Relaxed structures: R-3m Bi2Te2Se(0001) on R-3m Bi2Se3(0001)

1 cell of Bi2Te2Se(0001) on 1 of Bi2Se3(0001), with [2-1-10] along [1-210]; the film is strained by −3.7% and −3.7% in the plane and +5.1% along its normal. The learned potential PET-MAD placed the film on the substrate, for up to three pairs of terminations. DFT then relaxed up to 6 Å on each side of the interface, with the rest of the substrate held and the rest of the film rigid, and the same atoms of each slab alone.

The interface (12 Bi, 12 Se and 6 Te atoms), relaxed in r2SCAN+rVV10:
30
Lattice="4.1476 0 0 -2.0738 3.5919 0 0 0 71.68" pbc="T T F"
Se 0.008 0.007 6.621
Bi 2.08 1.204 8.159
Se 0.005 2.398 10.096
Bi 0 0 12.015
Se 2.074 1.197 13.574
Se 0 2.395 16.32
Bi 0 0 17.879
Se 2.074 1.197 19.814
Bi 0 2.395 21.75
Se 0 0 23.309
Se 2.074 1.197 26.055
Bi 0 2.395 27.614
Se 2.071 3.59 29.535
Bi 2.067 1.196 31.463
Se -0.005 2.392 33.016
Te 2.062 3.58 35.933
Bi 2.062 1.185 37.754
Se -0.016 2.384 39.673
Bi 2.054 3.583 41.589
Te 2.054 1.187 43.423
Te -0.02 2.384 46.74
Bi 2.054 3.582 48.574
Se 2.054 1.186 50.502
Bi -0.02 2.386 52.427
Te 2.054 3.582 54.261
Te 2.054 1.187 57.577
Bi -0.02 2.385 59.411
Se 2.054 3.585 61.33
Bi 2.053 1.196 63.254
Te -0.02 2.394 65.085

The strained slab of R-3m Bi2Te2Se(0001) alone (6 Bi, 3 Se and 6 Te atoms), relaxed in r2SCAN+rVV10:
15
Lattice="4.1476 0 0 -2.0738 3.5919 0 0 0 43.2" pbc="T T F"
Te 2.059 3.572 7.025
Bi 2.06 1.177 8.846
Se -0.018 2.375 10.767
Bi 2.05 3.576 12.688
Te 2.051 1.18 14.522
Te -0.024 2.377 17.838
Bi 2.05 3.575 19.672
Se 2.05 1.179 21.6
Bi -0.024 2.378 23.525
Te 2.051 3.575 25.359
Te 2.05 1.179 28.675
Bi -0.024 2.378 30.509
Se 2.05 3.578 32.428
Bi 2.049 1.188 34.353
Te -0.023 2.386 36.183
